Relaxed structures from a DFT study of interstitial H near the interface of amorphous HfO2 on amorphous InGaZnO4

They can include metastable forms and reference structures, such as a clean host or a free molecule. Learned potentials proposed many of the starting structures, and made any amorphous part.

A periodic cell (Ga20HHf40In20O160Zn20, charge -1), relaxed in r2SCAN:
261
Lattice="11 0 0 0 11 0 0 0 26.3517" pbc="T T T"
O 7.904 1.097 0.046
O 6.047 8.438 0.134
In 1.695 9.348 0.27
O 5.173 0.122 0.463
O 4.343 5.754 0.451
Ga 0.834 4.368 0.709
O 3.422 8.314 0.685
In 9.576 2.149 0.93
O 10.344 5.63 0.856
Zn 5.232 2.062 1.028
O 0.151 7.999 1.149
O 7.668 9.839 1.517
Zn 6.924 7.498 1.618
O 7.155 5.451 1.706
In 4.823 9.622 1.844
In 9.684 9.533 1.916
O 0.737 10.333 1.899
In 1.912 1.07 1.952
O 0.72 2.841 1.954
O 1.8 5.403 1.981
Zn 7.284 0.656 2.068
O 3.667 2.184 2.238
Ga 8.977 5.553 2.214
O 6.657 2.492 2.315
In 3.618 6.615 2.251
O 8.719 7.479 2.36
Ga 0.631 6.813 2.509
O 9.226 3.709 2.604
O 9.239 0.942 2.728
O 5.316 7.789 2.815
Zn 2.933 3.815 2.885
O 3.227 10.512 2.912
Zn 6.235 4.232 3.021
O 1.973 7.888 3.106
O 5.869 10.933 3.32
O 4.502 4.875 3.461
O 10.423 5.963 3.639
Ga 1.643 9.666 3.609
Zn 4.285 1.034 3.836
In 0.049 3.863 3.771
Zn 8.186 2.5 3.856
O 10.271 9.292 3.969
O 1.238 0.664 4.131
O 1.917 4.007 4.541
In 10.203 0.367 4.626
In 9.019 7.586 4.579
O 7.58 5.948 4.658
In 5.703 7.151 4.779
Ga 6.735 10.382 4.833
O 3.523 6.704 4.908
O 6.814 3.241 5.031
O 7.19 8.654 5.019
O 10.136 2.648 5.189
O 8.174 0.51 5.305
O 3.745 2.04 5.447
O 2.044 9.447 5.454
In 3.6 4.653 5.572
O 5.5 0.096 5.996
In 2.071 0.702 6.113
Ga 7.103 4.751 6.088
Ga 2.904 7.936 6.063
Zn 5.548 2.163 6.226
O 5.49 5.675 6.301
O 9.92 7.561 6.487
O 0.007 10.835 6.542
O 4.662 8.403 6.66
Zn 0.357 8.873 6.806
Ga 10.65 3.105 6.913
Ga 8.064 0.826 7.137
Ga 4.79 10.105 7.348
O 0.147 4.799 7.403
O 8.432 4.9 7.394
O 1.8 7.448 7.426
H 6.72 1.425 7.59
O 1.046 2.004 7.588
O 6.057 3.539 7.635
O 3.18 4.322 7.647
Ga 9.823 6.113 7.57
O 9.271 2.168 7.799
Zn 5.444 7.007 7.77
O 3.098 10.723 7.76
Zn 1.8 5.666 8.181
O 8.727 10.474 8.163
In 10.616 0.483 8.566
O 7.133 7.232 8.677
Zn 2.262 2.843 8.822
O 0.598 9.522 8.846
O 5.83 10.321 8.819
In 7.837 3.453 8.905
Ga 4.775 4.255 8.862
O 4.547 6.154 9.245
In 7.589 9.134 9.228
O 10.229 6.701 9.344
Ga 2.394 9.902 9.301
Zn 5.526 1.143 9.472
O 4.138 2.537 9.455
O 3.722 8.763 9.931
O 7.21 1.823 10.126
O 2.115 5.592 10.141
Ga 10.888 8.339 10.1
O 6.285 4.424 10.194
O 2.146 0.235 10.476
O 10.129 0.983 10.512
O 9.099 3.913 10.534
Ga 3.177 7.04 10.53
O 1.493 2.801 10.642
In 6.344 6.547 10.566
O 9.258 9.048 10.645
Ga 9.65 5.652 10.768
O 1.408 8.04 11.108
O 6.482 8.744 11.068
Ga 4.87 9.704 11.174
O 5.027 0.526 11.287
In 8.303 0.544 11.321
In 3.326 1.778 11.399
Ga 1.711 4.386 11.538
Zn 0.642 0.448 11.637
O 8.21 6.401 11.626
Zn 6.768 3.268 11.704
O 10.981 5.121 11.922
O 4.56 6.697 11.872
O 3.494 3.874 12.051
In 9.848 3.154 12.396
In 8.616 8.413 12.582
O 0.129 9.864 12.649
O 7.9 2.107 12.824
Ga 4.463 5.146 12.845
O 4.189 9.295 12.835
Ga 1.033 8.286 12.98
O 8.041 10.476 13.051
O 10.806 1.53 13.204
O 6.183 4.47 13.186
O 2.67 1.007 13.274
O 10.388 7.385 13.357
O 1.236 3.86 13.54
O 2 6.657 13.451
Zn 5.521 8.168 13.531
Zn 7.777 5.73 13.666
O 7.233 7.57 13.842
O 9.39 4.523 13.973
Zn 10.235 10.719 14.024
Hf 0.239 5.639 14.097
Zn 3.261 10.318 14.137
Hf 1.472 2.098 14.438
Hf 7.415 0.942 14.623
O 4.244 5.488 14.68
O 1.845 8.833 14.736
O 5.672 2.241 15.083
Hf 2.977 7.096 15.254
Hf 5.665 4.228 15.385
O 4.711 8.162 15.356
O 8.946 10.868 15.442
O 0.676 0.295 15.52
O 8.455 2.342 15.688
O 7.345 5.184 15.661
O 6.088 10.811 15.721
O 2.909 2.604 15.836
O 1.661 5.598 15.837
O 0.13 2.787 15.915
O 10.21 5.982 15.883
O 3.355 10.719 16.044
Hf 9.176 4.257 16.177
Hf 4.524 1.252 16.524
Hf 10.023 1.164 16.579
Hf 1.305 9.712 16.708
Hf 5.83 9.029 16.784
O 7.507 8.039 16.924
O 2.386 7.828 17.131
O 10.789 8.245 17.119
O 5.384 4.292 17.337
Hf 0.585 6.391 17.424
Hf 1.762 3.35 17.452
O 10.872 4.323 17.648
O 10.473 10.594 17.824
O 5.085 7.407 17.938
O 5.851 1.474 18.038
O 8.299 4.613 17.955
Hf 6.734 6.097 18.149
Hf 9.031 8.751 18.132
O 9.319 1.977 18.292
O 3.465 2.281 18.261
O 2.251 10.257 18.341
O 5.089 9.93 18.521
O 1.021 1.963 18.62
O 2.098 5.138 18.552
O 7.943 10.393 18.561
Hf 3.535 8.498 19.015
Hf 5.206 3.22 19.152
O 8.108 7.183 19.197
Hf 9.812 3.78 19.298
O 10.581 6.134 19.307
Hf 9.661 0.415 19.638
Hf 6.3 0.256 19.746
Hf 2.546 0.843 19.674
O 5.836 5.292 19.708
O 1.66 7.779 19.695
O 9.968 8.936 19.972
O 6.834 2.516 20.167
O 4.549 1.279 20.371
Hf 1.371 5.769 20.365
O 8.625 4.786 20.534
O 0.507 0.168 20.602
O 2.989 9.934 20.615
O 9.695 2.198 20.745
O 0.411 4.038 20.72
O 4.254 7.602 20.663
O 4.152 3.836 20.792
O 8.098 0.175 20.92
Hf 9.246 6.701 20.91
Hf 0.785 9.126 21.038
O 2.255 2.001 21.374
O 5.973 9.93 21.442
Hf 4.657 5.729 21.595
Hf 7.516 3.563 21.738
O 0.149 7.03 21.747
Hf 0.367 2.247 21.877
O 7.898 7.839 21.865
O 2.534 5.936 21.982
Hf 4.109 2.341 22.325
O 6.494 5.219 22.295
Hf 4.173 9.239 22.263
Hf 7.887 9.789 22.396
O 2.07 8.698 22.604
O 10.066 9.556 22.569
O 4.027 0.24 22.845
O 6.146 2.442 22.877
O 8.934 5.647 22.852
O 5.07 7.397 23.094
O 8.721 2.891 23.227
O 4.131 4.299 23.219
Hf 1.524 6.97 23.449
O 0.6 0.826 23.454
O 0.4 3.409 23.519
Hf 7.224 6.744 23.571
O 8.507 0.133 24.002
O 7.213 8.791 24.113
O 3.235 2.127 24.298
Hf 9.67 4.438 24.33
Hf 10.388 10.423 24.374
O 3.958 9.288 24.512
O 6.114 0.339 24.576
Hf 7.317 2.013 24.568
O 0.084 6.033 24.586
O 2.943 6.363 24.702
Hf 4.115 0.26 24.885
O 5.873 5.868 24.91
O 0.617 8.644 24.898
Hf 1.185 2.074 25.009
Hf 3.975 4.38 25.186
O 8.475 6.412 25.241
Hf 4.565 7.448 25.346
O 8.177 3.674 25.538
O 5.528 3.098 25.746
Hf 7.27 10.049 25.795
O 10.793 0.802 25.924
O 10.702 3.351 25.916
Hf 10.144 7.295 25.851
O 9.286 9.261 25.872
O 2.227 3.72 26.004
O 2.376 0.406 26.139
Zn 6.78 4.808 26.285

A periodic cell (Ga20HHf40In20O160Zn20, charge -1), relaxed in r2SCAN:
261
Lattice="11 0 0 0 11 0 0 0 26.3517" pbc="T T T"
O 6.09 8.366 0.096
In 1.753 9.306 0.227
O 5.2 0.049 0.433
O 4.41 5.705 0.415
Ga 0.914 4.343 0.716
O 3.476 8.267 0.662
In 9.446 2.2 0.834
O 10.412 5.614 0.851
Zn 5.265 2.005 0.963
O 0.229 7.979 1.101
O 7.64 9.795 1.522
Zn 7.005 7.495 1.61
O 7.226 5.433 1.702
In 4.867 9.575 1.842
In 9.717 9.577 1.837
O 0.776 10.306 1.827
In 1.939 1.038 1.925
O 1.878 5.413 1.945
O 0.951 2.904 2.033
Zn 7.277 0.593 2.079
O 6.769 2.459 2.12
O 3.74 2.131 2.21
Ga 9.047 5.533 2.217
In 3.693 6.59 2.219
O 8.825 7.478 2.282
Ga 0.692 6.793 2.455
O 9.289 0.892 2.617
O 9.357 3.682 2.565
O 5.4 7.767 2.8
Zn 2.96 3.758 2.875
Zn 6.248 4.177 2.935
O 3.237 10.451 2.855
O 2.029 7.841 3.106
O 4.514 4.88 3.408
O 5.871 10.909 3.424
O 10.498 5.954 3.623
Ga 1.635 9.616 3.569
Zn 8.254 2.458 3.745
Zn 4.268 0.97 3.772
In 0.167 3.878 3.797
O 10.358 9.315 3.9
O 1.245 0.597 4.091
In 9.153 7.649 4.525
In 10.218 0.39 4.584
O 2.053 4.04 4.6
O 7.718 6.093 4.618
O 6.914 3.437 4.672
In 5.86 7.226 4.792
Ga 6.836 10.45 4.899
O 3.737 6.845 4.963
O 7.333 8.733 4.98
O 8.208 0.715 5.203
O 10.288 2.641 5.196
O 3.69 1.688 5.437
O 2.043 9.389 5.423
In 3.734 4.816 5.531
Ga 7.303 4.734 5.859
In 2.009 0.571 6.117
Ga 3.057 8.034 6.155
O 5.681 5.556 6.313
O 6.018 0.094 6.44
O 9.98 7.558 6.476
O 10.964 10.76 6.508
Zn 5.033 1.982 6.708
O 4.835 8.461 6.719
Zn 0.45 8.814 6.78
Ga 10.721 3.064 6.942
Ga 7.794 1.118 7.015
O 6.733 2.645 7.265
O 0.142 4.788 7.41
O 8.397 4.946 7.356
O 1.881 7.44 7.429
O 1.058 1.921 7.647
O 3.348 4.47 7.586
Ga 9.819 6.115 7.552
Ga 4.889 10.119 7.553
Zn 5.59 6.91 7.72
O 3.068 10.457 7.66
O 9.289 2.211 7.792
H 4.447 1.333 8.117
Zn 1.807 5.612 8.056
O 8.409 10.706 8.085
In 10.384 0.41 8.457
O 7.203 7.266 8.706
In 7.813 3.532 8.861
O 0.563 9.546 8.86
Zn 1.989 2.334 9.247
In 7.582 9.195 9.23
O 5.735 10.281 9.157
Ga 4.186 4.596 9.301
O 4.492 6.488 9.264
O 10.24 6.664 9.325
Ga 2.342 9.998 9.3
Zn 5.346 1.373 9.488
O 3.82 2.846 9.804
O 6.099 4.524 10.006
O 7.078 1.97 10.097
O 2.383 5.418 10.141
Ga 10.872 8.319 10.067
O 3.59 8.918 10.088
O 2.14 0.509 10.294
O 10.037 0.931 10.431
O 8.944 3.975 10.611
In 6.304 6.632 10.568
Ga 3.115 7.156 10.567
O 9.255 9.023 10.587
Ga 9.584 5.701 10.774
O 1.203 2.782 11.013
O 1.347 7.894 11.09
O 6.515 8.753 11.149
Ga 4.943 9.837 11.102
O 5.04 0.685 11.338
In 8.194 0.708 11.278
Zn 0.603 0.624 11.565
Zn 6.781 3.428 11.626
O 8.151 6.435 11.64
In 3.365 1.861 11.669
Ga 1.657 4.439 11.656
O 10.956 5.252 11.909
O 4.507 6.746 11.893
O 3.364 3.923 12.33
In 9.877 3.231 12.434
In 8.511 8.465 12.522
O 0.258 9.956 12.556
O 7.859 2.203 12.805
O 4.253 9.445 12.8
Ga 4.423 5.24 12.91
Ga 1.005 8.326 12.967
O 8.026 10.548 12.965
O 6.152 4.548 13.144
O 10.705 1.533 13.225
O 2.58 0.992 13.356
O 1.967 6.684 13.449
O 10.334 7.507 13.38
Zn 5.508 8.261 13.506
O 1.024 3.899 13.628
Zn 7.735 5.803 13.722
O 7.204 7.638 13.879
Zn 10.182 10.699 13.904
O 9.33 4.599 13.985
Hf 0.162 5.739 14.135
Zn 3.256 10.304 14.159
Hf 1.351 2.106 14.481
Hf 7.358 0.972 14.566
O 4.245 5.537 14.747
O 1.822 8.856 14.733
O 5.597 2.251 15.022
Hf 2.955 7.133 15.265
O 4.671 8.23 15.329
O 8.89 10.857 15.348
Hf 5.652 4.231 15.38
O 0.61 0.302 15.516
O 8.363 2.344 15.68
O 7.311 5.21 15.709
O 6.052 10.83 15.692
O 2.815 2.61 15.846
O 1.607 5.662 15.821
O 0.01 2.761 15.95
O 10.153 6.002 15.927
O 3.307 10.74 16.06
Hf 9.168 4.239 16.19
Hf 9.923 1.115 16.544
Hf 4.489 1.267 16.503
Hf 1.279 9.735 16.704
Hf 5.829 9.036 16.765
O 7.5 8.03 16.914
O 2.38 7.847 17.133
O 10.784 8.248 17.119
O 5.337 4.226 17.309
Hf 0.58 6.403 17.447
Hf 1.738 3.335 17.492
O 10.872 4.331 17.647
O 10.451 10.589 17.803
O 5.082 7.389 17.892
O 5.824 1.445 18.012
O 8.293 4.575 17.96
Hf 6.744 6.088 18.109
Hf 9.021 8.732 18.126
O 9.305 1.958 18.286
O 3.442 2.252 18.256
O 2.218 10.254 18.346
O 2.101 5.128 18.548
O 5.083 9.902 18.509
O 7.934 10.383 18.53
O 0.997 1.987 18.698
Hf 3.529 8.481 18.996
Hf 5.202 3.192 19.134
O 8.113 7.151 19.177
Hf 9.822 3.75 19.294
O 10.579 6.114 19.315
Hf 9.665 0.4 19.63
Hf 6.298 0.233 19.729
Hf 2.544 0.822 19.678
O 5.833 5.263 19.662
O 1.651 7.752 19.677
O 9.964 8.936 19.955
O 6.833 2.472 20.135
O 4.545 1.251 20.357
Hf 1.38 5.75 20.373
O 8.63 4.749 20.53
O 0.504 0.15 20.605
O 4.257 7.569 20.635
O 2.994 9.902 20.597
O 0.411 4.023 20.726
O 9.677 2.182 20.761
O 4.151 3.811 20.77
O 8.101 0.146 20.897
Hf 9.256 6.655 20.905
Hf 0.779 9.104 21.035
O 2.259 1.98 21.375
O 5.982 9.898 21.42
Hf 4.679 5.697 21.567
Hf 7.528 3.503 21.715
O 0.16 7.005 21.741
O 7.903 7.799 21.834
Hf 0.372 2.221 21.869
O 2.553 5.914 21.977
Hf 4.183 9.197 22.237
Hf 4.115 2.309 22.305
O 6.521 5.176 22.255
Hf 7.903 9.752 22.37
O 10.087 9.521 22.547
O 2.082 8.669 22.585
O 4.02 0.193 22.816
O 6.148 2.382 22.832
O 8.97 5.626 22.852
O 5.1 7.356 23.068
O 4.158 4.269 23.19
O 8.683 2.9 23.266
O 0.612 0.797 23.438
Hf 1.542 6.948 23.448
O 0.384 3.375 23.52
Hf 7.256 6.698 23.544
O 8.518 0.088 23.955
O 7.261 8.734 24.091
O 3.255 2.089 24.265
Hf 9.692 4.413 24.354
Hf 10.393 10.405 24.358
O 6.117 0.274 24.523
O 3.967 9.237 24.491
Hf 7.28 1.977 24.563
O 0.102 6.009 24.581
O 2.969 6.326 24.688
Hf 4.122 0.215 24.846
O 5.912 5.803 24.868
O 0.624 8.616 24.872
Hf 1.201 2.042 25.003
Hf 4.022 4.339 25.157
O 8.502 6.315 25.246
Hf 4.604 7.399 25.32
O 8.254 3.571 25.641
O 5.577 3.025 25.661
Hf 7.264 10.003 25.77
O 10.776 0.8 25.893
O 10.77 3.335 25.947
Hf 10.166 7.265 25.857
O 9.299 9.237 25.884
O 2.279 3.681 25.975
O 2.388 0.381 26.1
O 7.887 0.998 26.331
Zn 6.871 4.827 26.264

A periodic cell (Ga20HHf40In20O160Zn20, charge -1), relaxed in r2SCAN:
261
Lattice="11 0 0 0 11 0 0 0 26.3517" pbc="T T T"
O 7.872 1.063 0.032
O 6.06 8.408 0.09
In 1.722 9.326 0.227
O 5.179 0.093 0.436
O 4.38 5.735 0.409
Ga 0.855 4.373 0.682
O 3.446 8.292 0.651
O 10.349 5.612 0.846
In 9.522 2.188 0.88
Zn 5.244 2.036 0.978
O 0.205 7.975 1.103
O 7.619 9.807 1.519
Zn 6.977 7.542 1.612
O 7.182 5.465 1.688
In 4.835 9.601 1.822
O 0.737 10.312 1.823
In 1.87 1.058 1.901
O 1.838 5.417 1.921
In 9.69 9.593 1.862
O 0.759 2.876 1.952
Zn 7.279 0.627 2.066
O 3.657 2.163 2.152
Ga 8.998 5.547 2.214
In 3.652 6.637 2.192
O 6.646 2.455 2.304
O 8.791 7.497 2.301
Ga 0.658 6.8 2.466
O 9.271 0.868 2.623
O 9.221 3.688 2.618
Zn 2.915 3.798 2.788
O 5.365 7.793 2.792
O 3.191 10.469 2.831
Zn 6.21 4.229 2.908
O 1.988 7.861 3.108
O 4.486 4.9 3.355
O 5.835 10.91 3.376
O 10.454 5.959 3.618
Ga 1.592 9.64 3.576
Zn 4.215 0.983 3.704
Zn 8.154 2.486 3.848
In 0.085 3.862 3.774
O 10.355 9.326 3.928
O 1.218 0.639 4.078
O 1.991 4.02 4.5
In 9.129 7.637 4.524
In 10.191 0.412 4.607
O 7.64 6.05 4.561
In 5.794 7.269 4.794
Ga 6.825 10.437 4.825
O 3.671 6.856 4.902
O 6.74 3.327 4.968
O 7.314 8.72 4.968
O 8.155 0.737 5.205
O 10.168 2.664 5.182
O 3.732 1.795 5.377
In 3.681 4.823 5.399
O 2.034 9.439 5.44
Ga 7.232 4.838 5.89
In 2.034 0.654 6.078
Zn 5.428 2.202 6.059
Ga 2.99 8.018 6.112
O 5.948 0.11 6.317
O 5.575 5.587 6.313
O 9.918 7.563 6.485
O 10.983 10.828 6.536
O 4.764 8.438 6.719
Zn 0.386 8.847 6.776
Ga 10.637 3.085 6.928
Ga 7.745 1.001 7.071
H 2.609 3.585 7.32
O 3.094 4.425 7.421
O 0.05 4.814 7.401
O 8.298 4.92 7.398
O 1.855 7.471 7.435
O 1.153 2.111 7.502
Ga 4.876 10.128 7.457
Ga 9.727 6.126 7.579
O 6.481 2.275 7.684
O 3.135 10.713 7.699
O 9.226 2.172 7.778
Zn 5.48 6.884 7.776
O 8.437 10.581 8.025
Zn 1.674 5.681 8.146
In 10.34 0.379 8.489
O 7.132 7.261 8.711
O 0.567 9.528 8.84
In 7.8 3.481 8.935
O 5.724 10.396 9.048
Zn 1.947 2.139 9.218
Ga 2.367 9.943 9.221
O 4.448 6.291 9.299
O 10.268 6.667 9.335
In 7.552 9.187 9.266
Zn 5.512 1.378 9.396
O 3.899 2.626 9.476
Ga 4.184 4.451 9.754
O 3.652 8.856 9.965
O 2.292 5.389 10.109
Ga 10.889 8.322 10.085
O 6.116 4.457 10.183
O 2.145 0.393 10.307
O 7.164 1.964 10.268
O 10.047 0.953 10.464
O 9.085 3.948 10.544
In 6.349 6.595 10.595
Ga 3.123 7.13 10.556
O 9.269 9.021 10.634
Ga 9.657 5.672 10.785
O 1.395 2.688 11.008
O 1.394 7.911 11.094
O 6.481 8.759 11.123
Ga 4.912 9.824 11.072
In 8.196 0.531 11.327
O 5.097 0.654 11.302
Zn 0.61 0.578 11.567
In 3.401 1.766 11.562
Ga 1.686 4.378 11.644
O 8.213 6.399 11.653
Zn 6.7 3.26 11.751
O 3.66 3.994 11.818
O 10.996 5.167 11.944
O 4.532 6.752 11.896
In 9.774 3.147 12.402
In 8.608 8.412 12.591
O 0.302 9.953 12.61
O 4.209 9.409 12.759
O 7.886 2.099 12.891
Ga 4.476 5.226 12.897
Ga 1.071 8.325 12.985
O 8.153 10.474 13.103
O 10.815 1.585 13.235
O 6.178 4.495 13.196
O 2.731 1.031 13.371
O 10.422 7.456 13.39
Zn 5.514 8.239 13.44
O 2.027 6.694 13.46
O 1.401 3.947 13.56
Zn 7.779 5.754 13.696
O 7.203 7.585 13.839
O 9.426 4.543 13.981
Zn 10.245 10.735 13.954
Hf 0.246 5.686 14.116
Zn 3.307 10.299 14.167
Hf 1.471 2.138 14.449
Hf 7.46 0.946 14.662
O 4.221 5.457 14.714
O 1.863 8.85 14.757
O 5.69 2.246 15.093
Hf 2.99 7.116 15.276
O 4.717 8.178 15.293
Hf 5.68 4.221 15.402
O 0.722 0.333 15.541
O 9.013 10.887 15.457
O 8.482 2.356 15.721
O 7.359 5.188 15.659
O 6.112 10.815 15.723
O 1.654 5.627 15.842
O 2.921 2.612 15.852
O 0.147 2.835 15.904
O 10.21 6.011 15.892
O 3.4 10.694 16.071
Hf 9.198 4.271 16.188
Hf 4.531 1.257 16.527
Hf 10.07 1.183 16.592
Hf 1.309 9.73 16.711
Hf 5.821 9.03 16.753
O 7.508 8.065 16.917
O 2.396 7.842 17.14
O 10.798 8.263 17.12
O 5.396 4.294 17.342
Hf 0.592 6.413 17.439
Hf 1.779 3.369 17.458
O 10.883 4.34 17.652
O 10.488 10.607 17.837
O 5.077 7.399 17.897
O 5.854 1.472 18.034
O 8.307 4.628 17.955
Hf 6.741 6.11 18.147
Hf 9.036 8.771 18.125
O 9.338 1.995 18.302
O 3.474 2.292 18.268
O 2.259 10.264 18.341
O 5.109 9.916 18.516
O 1.028 1.96 18.59
O 2.113 5.156 18.551
O 7.962 10.416 18.567
Hf 3.54 8.503 19.004
Hf 5.217 3.222 19.149
O 8.114 7.196 19.183
Hf 9.818 3.8 19.302
O 10.585 6.135 19.309
Hf 9.656 0.436 19.64
Hf 6.304 0.25 19.742
Hf 2.552 0.848 19.666
O 5.839 5.305 19.7
O 1.659 7.783 19.683
O 9.972 8.925 19.969
O 6.845 2.515 20.152
O 4.557 1.277 20.363
Hf 1.383 5.777 20.368
O 8.626 4.8 20.534
O 0.505 0.18 20.594
O 4.258 7.601 20.646
O 2.992 9.935 20.604
O 0.429 4.037 20.7
O 9.68 2.222 20.765
O 4.158 3.838 20.778
O 8.098 0.187 20.923
Hf 9.257 6.714 20.901
Hf 0.786 9.134 21.032
O 2.262 2.006 21.359
O 5.978 9.926 21.431
Hf 4.671 5.727 21.583
Hf 7.533 3.548 21.728
O 0.16 7.031 21.742
O 7.896 7.84 21.843
Hf 0.375 2.251 21.867
O 2.546 5.941 21.978
Hf 4.176 9.231 22.244
Hf 4.117 2.339 22.308
O 6.512 5.209 22.275
Hf 7.894 9.79 22.388
O 2.074 8.698 22.59
O 10.069 9.561 22.553
O 4.02 0.231 22.821
O 8.96 5.662 22.848
O 6.149 2.428 22.852
O 5.088 7.39 23.073
O 4.147 4.298 23.197
O 8.696 2.915 23.261
O 0.603 0.825 23.433
Hf 1.525 6.974 23.446
O 0.396 3.413 23.502
Hf 7.246 6.734 23.545
O 8.509 0.125 23.992
O 7.245 8.772 24.101
O 3.249 2.124 24.272
Hf 9.675 4.442 24.346
Hf 10.387 10.431 24.364
O 6.112 0.318 24.541
O 3.961 9.273 24.487
Hf 7.287 2.015 24.576
O 0.091 6.033 24.592
O 2.952 6.353 24.683
Hf 4.112 0.248 24.853
O 5.893 5.843 24.866
O 0.604 8.64 24.868
Hf 1.193 2.072 24.989
Hf 3.999 4.366 25.164
O 8.479 6.359 25.242
Hf 4.587 7.429 25.308
O 8.224 3.625 25.614
O 5.561 3.068 25.696
Hf 7.256 10.039 25.777
O 10.779 0.822 25.897
O 10.733 3.354 25.9
Hf 10.143 7.295 25.854
O 9.288 9.266 25.887
O 2.25 3.709 25.98
O 2.367 0.395 26.086
Zn 6.85 4.863 26.246
